Relaxed structures from a DFT study of these cases:
- the reaction Pb* + F* + CH4(g) → Pb(CH3)* + HF(g) at a top Pb atom (originally bonded to 7 F) on β-PbF2(111)
- the reaction Pb(CH3)* + F* → Pb vacancy + PbF(CH3)(g) at a top Pb atom (originally bonded to 7 F) on β-PbF2(111)
- the reaction Pb* + 2 F* → Pb vacancy + PbF2(g) at a top Pb atom (originally bonded to 7 F) on β-PbF2(111)
- the reaction Pb* + 2 F* + CH4(g) → Pb vacancy + PbF(CH3)(g) + HF(g) at a top Pb atom (originally bonded to 7 F) on β-PbF2(111)
- the etch reaction PbF2(s) + CH4(g) → PbF(CH3)(g) + HF(g) of bulk PbF2 (Fm-3m)
- the reaction Pb* + F* + Al(CH3)3(g) → Pb(CH3)* + AlF(CH3)2(g) at a top Pb atom (originally bonded to 7 F) on β-PbF2(111)
- the reaction Pb* + 2 F* + Al(CH3)3(g) → Pb vacancy + PbF(CH3)(g) + AlF(CH3)2(g) at a top Pb atom (originally bonded to 7 F) on β-PbF2(111)
- a top Pb atom (originally bonded to 7 F) carrying 1 CH3 (the surface has 1 F fewer) on β-PbF2(111)

They can include metastable forms and reference structures, such as a clean host or a free molecule. Learned potentials proposed many of the starting structures, and made any amorphous part.

A slab (1 C, 53 F, 3 H and 27 Pb atoms), relaxed in r2SCAN+rVV10 with the first 18 atoms held:
84
Lattice="12.4969 0 0 6.2484 10.8226 0 0 0 27.5" pbc="T T F"
F 4.166 0.001 6.001
F 8.331 0.001 6
F 12.496 0.004 6
F 2.083 3.609 6.001
F 6.249 3.609 6
F 10.413 3.61 6.001
F 4.167 7.217 6
F 8.331 7.219 6
F 12.497 7.216 6.001
Pb 4.162 2.405 6.655
Pb 8.329 2.406 6.654
Pb 12.493 2.402 6.655
Pb 6.244 6.012 6.654
Pb 10.411 6.012 6.655
Pb 14.575 6.012 6.655
Pb 8.329 9.618 6.656
Pb 12.495 9.621 6.655
Pb 16.66 9.619 6.654
F 2.08 1.201 7.556
F 6.25 1.204 7.552
F 10.421 1.22 7.553
F 4.167 4.82 7.554
F 8.349 4.809 7.552
F 12.481 4.804 7.552
F 6.242 8.416 7.562
F 10.408 8.421 7.554
F 14.588 8.415 7.556
F 4.168 2.353 9.09
F 8.309 2.394 9.105
F 12.514 2.407 9.105
F 6.32 5.969 9.109
F 10.423 6.031 9.105
F 14.503 5.969 9.103
F 8.33 9.621 9.092
F 12.452 9.65 9.09
F 16.659 9.705 9.11
Pb 2.078 1.192 9.999
Pb 6.252 1.205 10.027
Pb 10.425 1.211 10.031
Pb 4.167 4.818 10.002
Pb 8.343 4.818 10.031
Pb 12.501 4.814 10.033
Pb 6.235 8.412 10.01
Pb 10.401 8.422 9.997
Pb 14.587 8.416 10.004
F 16.629 7.196 10.284
F 12.472 0.078 10.93
F 2.06 3.56 10.947
F 8.385 7.158 10.931
F 12.441 7.224 10.947
F 4.166 0.002 10.969
F 8.352 0.001 10.974
F 6.26 3.627 10.974
F 10.449 3.629 11.009
F 6.673 8.665 12.423
F 6.298 1.236 12.531
F 10.415 1.202 12.544
F 2.123 1.3 12.539
F 4.081 4.841 12.494
F 8.33 4.812 12.544
F 12.61 4.878 12.538
F 14.559 8.334 12.5
F 10.512 8.407 12.538
Pb 4.237 7.249 13.35
Pb 4.211 0.031 13.419
Pb 8.388 0.011 13.396
Pb 2.115 3.502 13.362
Pb 6.291 3.646 13.395
Pb 10.439 3.623 13.406
Pb 8.338 7.262 13.422
Pb 12.415 7.301 13.359
Pb 6.287 10.807 13.424
F 4.165 2.413 14.049
F 8.34 2.411 14.032
F 12.546 2.448 14.018
F 10.473 6.036 14.017
F 12.498 9.62 14.046
F 6.298 6.092 14.083
F 16.753 9.629 14.09
F 8.443 9.686 14.18
H 14.613 6.077 15.062
C 15.587 6.535 15.265
H 3.709 5.8 15.787
H 15.424 7.391 15.923

A slab (1 C, 53 F, 3 H and 27 Pb atoms), relaxed in r2SCAN+rVV10 with the first 18 atoms held:
84
Lattice="12.4969 0 0 6.2484 10.8226 0 0 0 27.5" pbc="T T F"
F 4.166 0.001 6.001
F 8.331 0.001 6
F 12.496 0.004 6
F 2.083 3.609 6.001
F 6.249 3.609 6
F 10.413 3.61 6.001
F 4.167 7.217 6
F 8.331 7.219 6
F 12.497 7.216 6.001
Pb 4.162 2.405 6.655
Pb 8.329 2.406 6.654
Pb 12.493 2.402 6.655
Pb 6.244 6.012 6.654
Pb 10.411 6.012 6.655
Pb 14.575 6.012 6.655
Pb 8.329 9.618 6.656
Pb 12.495 9.621 6.655
Pb 16.66 9.619 6.654
F 6.258 1.209 7.542
F 10.41 1.209 7.547
F 4.176 4.815 7.543
F 8.333 4.806 7.546
F 12.486 4.806 7.542
F 10.409 8.422 7.55
F 14.588 8.426 7.543
F 2.083 1.2 7.551
F 6.231 8.41 7.615
F 4.148 2.352 9.098
F 8.34 2.412 9.106
F 12.519 2.391 9.098
F 6.298 6.013 9.124
F 10.412 6.041 9.098
F 14.535 5.988 9.11
F 8.351 9.633 9.086
F 12.441 9.635 9.098
F 16.686 9.665 9.124
Pb 2.085 1.189 9.987
Pb 6.244 1.202 9.991
Pb 10.417 1.212 10.013
Pb 4.167 4.842 10.038
Pb 8.34 4.811 10.013
Pb 12.505 4.816 10.034
Pb 10.403 8.429 9.987
Pb 14.608 8.404 10.04
Pb 6.181 8.38 10.064
F 16.64 7.204 10.568
F 8.356 0.074 10.901
F 6.324 3.594 10.9
F 14.55 3.599 10.93
F 12.474 7.195 10.93
F 10.419 3.613 10.966
F 8.333 7.23 11.006
F 6.26 10.818 11.007
F 10.383 10.807 10.968
F 4.192 4.567 12.439
F 14.38 8.565 12.44
F 6.186 1.167 12.484
F 10.441 1.232 12.508
F 2.133 1.383 12.529
F 8.365 4.821 12.507
F 12.56 4.849 12.508
F 10.594 8.376 12.529
F 6.028 8.29 12.657
Pb 2.148 3.525 13.346
Pb 12.454 7.314 13.347
Pb 4.186 0.014 13.395
Pb 8.293 0.005 13.355
Pb 12.457 0.038 13.391
Pb 6.235 3.576 13.354
Pb 10.426 3.616 13.381
Pb 8.341 7.165 13.39
F 8.34 9.627 13.635
F 8.377 2.434 13.992
F 12.563 2.401 14.017
F 10.441 6.076 14.017
F 6.348 5.873 14.08
F 16.592 9.779 14.077
F 4.11 2.375 14.166
F 12.443 9.589 14.167
Pb 4.572 7.451 14.263
H 6.851 8.762 15.529
C 5.966 8.255 15.926
H 6.302 7.423 16.549
H 5.416 8.967 16.545

A slab (1 C, 53 F, 3 H and 27 Pb atoms), relaxed in r2SCAN+rVV10 with the first 18 atoms held:
84
Lattice="12.4969 0 0 6.2484 10.8226 0 0 0 27.5" pbc="T T F"
F 4.166 0.001 6.001
F 8.331 0.001 6
F 12.496 0.004 6
F 2.083 3.609 6.001
F 6.249 3.609 6
F 10.413 3.61 6.001
F 4.167 7.217 6
F 8.331 7.219 6
F 12.497 7.216 6.001
Pb 4.162 2.405 6.655
Pb 8.329 2.406 6.654
Pb 12.493 2.402 6.655
Pb 6.244 6.012 6.654
Pb 10.411 6.012 6.655
Pb 14.575 6.012 6.655
Pb 8.329 9.618 6.656
Pb 12.495 9.621 6.655
Pb 16.66 9.619 6.654
F 8.359 4.788 7.545
F 12.467 4.79 7.544
F 2.1 1.192 7.552
F 6.232 1.19 7.556
F 10.414 1.256 7.603
F 4.166 4.809 7.552
F 6.261 8.435 7.559
F 10.413 8.43 7.553
F 14.566 8.435 7.553
F 8.297 2.384 9.13
F 12.533 2.381 9.127
F 4.165 2.496 9.069
F 6.361 5.902 9.072
F 14.464 5.898 9.073
F 10.411 6.034 9.082
F 8.328 9.595 9.08
F 12.496 9.596 9.081
F 16.662 9.809 9.134
F 16.66 7.237 9.324
Pb 4.164 4.913 9.9
Pb 6.188 8.397 9.916
Pb 14.631 8.399 9.912
Pb 2.088 1.219 9.989
Pb 6.246 1.219 9.994
Pb 8.331 4.769 10.013
Pb 12.492 4.766 10.012
Pb 10.411 8.398 10.005
Pb 10.412 1.193 10.267
F 6.45 10.727 10.862
F 14.383 10.729 10.86
F 6.27 3.618 10.993
F 14.555 3.617 10.99
F 10.41 3.854 10.967
F 8.357 7.176 10.984
F 12.464 7.172 10.978
F 10.417 10.78 10.958
F 16.665 10.232 12.214
F 8.943 2.035 12.296
F 11.891 2.043 12.289
F 2.091 1.118 12.528
F 6.252 1.115 12.536
F 4.164 4.324 12.486
F 10.415 8.351 12.54
F 6.369 8.506 12.533
F 14.448 8.506 12.511
F 8.382 4.785 12.601
F 12.438 4.785 12.598
Pb 16.654 7.234 12.925
Pb 6.338 10.748 13.199
Pb 14.501 10.738 13.207
Pb 2.16 3.573 13.317
Pb 6.167 3.578 13.321
Pb 10.412 3.675 13.254
Pb 8.335 7.197 13.364
Pb 12.483 7.193 13.36
Pb 10.42 10.768 13.398
F 6.03 5.91 13.688
F 14.786 5.903 13.666
F 10.412 6.026 14.007
F 8.367 9.587 14.027
F 12.467 9.582 14.038
F 4.166 2.356 14.162
C 16.576 8.125 15.028
H 17.016 9.125 15.066
H 15.534 8.17 15.347
H 4.637 7.467 15.694

A slab (1 C, 53 F, 3 H and 27 Pb atoms), relaxed in r2SCAN+rVV10 with the first 18 atoms held:
84
Lattice="12.4969 0 0 6.2484 10.8226 0 0 0 27.5" pbc="T T F"
F 4.166 0.001 6.001
F 8.331 0.001 6
F 12.496 0.004 6
F 2.083 3.609 6.001
F 6.249 3.609 6
F 10.413 3.61 6.001
F 4.167 7.217 6
F 8.331 7.219 6
F 12.497 7.216 6.001
Pb 4.162 2.405 6.655
Pb 8.329 2.406 6.654
Pb 12.493 2.402 6.655
Pb 6.244 6.012 6.654
Pb 10.411 6.012 6.655
Pb 14.575 6.012 6.655
Pb 8.329 9.618 6.656
Pb 12.495 9.621 6.655
Pb 16.66 9.619 6.654
F 6.239 1.198 7.542
F 10.417 1.222 7.54
F 8.348 4.805 7.538
F 12.484 4.805 7.547
F 2.085 1.203 7.554
F 4.165 4.819 7.577
F 6.244 8.416 7.569
F 10.412 8.424 7.552
F 14.587 8.413 7.578
F 4.158 2.385 9.096
F 8.31 2.394 9.105
F 12.509 2.411 9.102
F 6.317 5.956 9.104
F 10.426 6.023 9.1
F 14.505 5.97 9.087
F 8.362 9.64 9.103
F 12.478 9.626 9.096
F 16.647 9.71 9.105
Pb 2.083 1.203 10.015
Pb 6.239 1.197 10.014
Pb 10.408 1.217 10.035
Pb 4.164 4.835 9.988
Pb 8.339 4.8 10.034
Pb 12.49 4.809 10.004
Pb 6.233 8.411 10.014
Pb 10.412 8.42 10.018
Pb 14.6 8.404 9.991
F 4.169 7.216 10.175
F 10.406 10.82 10.936
F 8.339 0.021 10.956
F 12.467 0.05 10.955
F 6.274 3.607 10.955
F 10.436 3.624 10.972
F 14.531 3.612 10.986
F 8.361 7.169 10.952
F 12.475 7.173 10.986
F 2.091 1.188 12.522
F 6.253 1.206 12.492
F 10.346 1.272 12.515
F 4.251 4.518 12.524
F 8.352 4.741 12.514
F 12.357 4.731 12.544
F 10.405 8.434 12.521
F 6.464 8.544 12.496
F 14.367 8.637 12.528
Pb 2.092 3.562 13.4
Pb 6.147 3.628 13.358
Pb 10.514 3.664 13.376
Pb 8.314 7.225 13.385
Pb 12.458 7.25 13.403
Pb 14.546 10.728 13.357
Pb 6.26 10.797 13.386
Pb 10.396 10.814 13.418
Pb 16.638 7.206 13.491
F 14.516 5.978 13.687
F 6.251 5.94 13.87
F 16.604 9.663 13.856
F 12.47 2.449 14.048
F 10.433 5.975 14.05
F 4.193 2.387 14.148
F 8.358 9.642 14.131
F 12.491 9.654 14.15
C 16.553 7.169 15.792
H 4.001 6.137 16.146
H 15.67 7.712 16.137
H 4.949 7.641 16.207

A slab (52 F and 26 Pb atoms), relaxed in r2SCAN+rVV10 with the first 18 atoms held:
78
Lattice="12.4969 0 0 6.2484 10.8226 0 0 0 27.5" pbc="T T F"
F 4.166 0.001 6.001
F 8.331 0.001 6
F 12.496 0.004 6
F 2.083 3.609 6.001
F 6.249 3.609 6
F 10.413 3.61 6.001
F 4.167 7.217 6
F 8.331 7.219 6
F 12.497 7.216 6.001
Pb 4.162 2.405 6.655
Pb 8.329 2.406 6.654
Pb 12.493 2.402 6.655
Pb 6.244 6.012 6.654
Pb 10.411 6.012 6.655
Pb 14.575 6.012 6.655
Pb 8.329 9.618 6.656
Pb 12.495 9.621 6.655
Pb 16.66 9.619 6.654
F 2.085 1.207 7.514
F 10.408 8.412 7.519
F 6.27 1.194 7.604
F 10.401 1.213 7.61
F 4.133 4.819 7.56
F 8.346 4.849 7.56
F 12.479 4.808 7.605
F 6.253 8.386 7.554
F 14.594 8.431 7.664
F 12.585 2.428 9.05
F 8.36 9.624 9.038
F 4.179 2.353 9.056
F 8.302 2.567 9.077
F 14.507 5.941 9.092
F 6.228 5.952 9.084
F 10.422 6.047 9.077
F 12.385 9.578 9.06
F 16.81 9.611 9.085
F 8.372 0.024 9.753
Pb 2.091 1.174 9.924
Pb 10.401 8.447 9.924
Pb 6.316 1.193 9.995
Pb 10.388 1.167 10.035
Pb 8.314 4.808 10.017
Pb 12.507 4.779 10.012
Pb 4.115 4.87 10.026
Pb 6.166 8.348 10.039
Pb 14.616 8.535 10.044
F 4.171 7.187 10.597
F 6.359 10.765 10.837
F 2.059 3.443 10.931
F 10.378 3.826 10.942
F 12.327 7.194 10.89
F 4.173 0.013 11.019
F 6.206 3.64 10.994
F 8.437 7.226 11.051
F 8.835 1.889 11.95
F 13.331 9.48 12.062
F 16.439 10.313 12.086
F 12.225 2.32 12.465
F 3.916 4.549 12.535
F 13.498 5.451 12.46
F 2.233 1.12 12.562
F 8.176 4.805 12.638
F 6.451 8.373 12.563
F 10.415 8.452 12.581
F 6.211 1.397 12.662
Pb 12.479 7.385 13.124
Pb 18.563 10.813 13.142
Pb 2.04 3.449 13.228
Pb 10.131 3.474 13.28
F 10.737 5.949 13.345
Pb 8.414 7.37 13.32
Pb 4.118 0.066 13.353
Pb 6.114 3.581 13.358
Pb 8.386 0.322 13.501
F 8.453 9.633 14.03
F 4.079 2.337 14.138
F 10.441 1.12 14.277
F 8.021 2.53 14.405

A molecule (1 C, 1 F, 3 H and 1 Pb atoms), relaxed in r2SCAN+rVV10:
6
pbc="F F F"
Pb -1.099 0.249 -1.314
F -0.633 -1.743 -1.565
C 0.263 0.381 0.499
H 0.332 1.385 0.919
H -0.118 -0.307 1.258
H 1.254 0.034 0.203

A slab (52 F and 26 Pb atoms), relaxed in r2SCAN+rVV10 with the first 18 atoms held:
78
Lattice="12.4969 0 0 6.2484 10.8226 0 0 0 27.5" pbc="T T F"
F 4.166 0.001 6.001
F 8.331 0.001 6
F 12.496 0.004 6
F 2.083 3.609 6.001
F 6.249 3.609 6
F 10.413 3.61 6.001
F 4.167 7.217 6
F 8.331 7.219 6
F 12.497 7.216 6.001
Pb 4.162 2.405 6.655
Pb 8.329 2.406 6.654
Pb 12.493 2.402 6.655
Pb 6.244 6.012 6.654
Pb 10.411 6.012 6.655
Pb 14.575 6.012 6.655
Pb 8.329 9.618 6.656
Pb 12.495 9.621 6.655
Pb 16.66 9.619 6.654
F 10.431 1.19 7.529
F 8.335 4.834 7.549
F 14.567 8.411 7.532
F 2.093 1.206 7.571
F 6.218 1.222 7.598
F 4.158 4.812 7.562
F 12.508 4.82 7.635
F 6.267 8.399 7.561
F 10.399 8.417 7.582
F 16.66 9.589 9.031
F 8.382 2.322 9.057
F 4.143 2.442 9.112
F 12.478 2.481 9.08
F 10.543 5.945 9.108
F 6.187 6.002 9.087
F 14.532 5.99 9.088
F 8.246 9.663 9.101
F 12.551 9.685 9.071
Pb 2.096 1.174 10.038
Pb 10.381 1.16 9.959
Pb 4.171 4.805 9.991
Pb 12.48 4.829 10.037
Pb 8.362 4.876 10.038
Pb 6.29 8.364 9.988
Pb 14.54 8.466 9.956
Pb 6.218 1.227 10.057
Pb 10.393 8.424 10.066
F 8.328 7.232 10.474
F 10.285 10.793 10.677
F 6.269 3.777 10.793
F 10.399 3.456 10.898
F 14.833 10.689 10.9
F 2.165 3.59 11.031
F 12.573 7.297 10.954
F 16.55 7.252 11.011
F 6.236 10.721 11.012
F 12.512 10.469 11.991
F 4.69 2.161 12.223
F 7.952 2.166 12.222
F 11.094 5.529 12.317
F 8.316 4.852 12.5
F 10.549 8.527 12.548
F 2.014 1.118 12.599
F 10.612 1.167 12.624
F 4.413 4.931 12.57
F 6 8.435 12.568
F 14.523 8.427 12.626
F 14.344 5.719 13.019
F 12.598 3.238 13.077
Pb 10.252 3.602 13.132
Pb 2.355 3.435 13.239
Pb 6.348 3.519 13.162
Pb 12.411 7.273 13.276
Pb 16.469 7.276 13.273
Pb 18.59 10.658 13.289
Pb 10.769 10.795 13.375
Pb 14.401 10.808 13.352
F 16.62 9.602 14.043
F 6.248 1.372 14.292
F 12.508 9.467 14.396
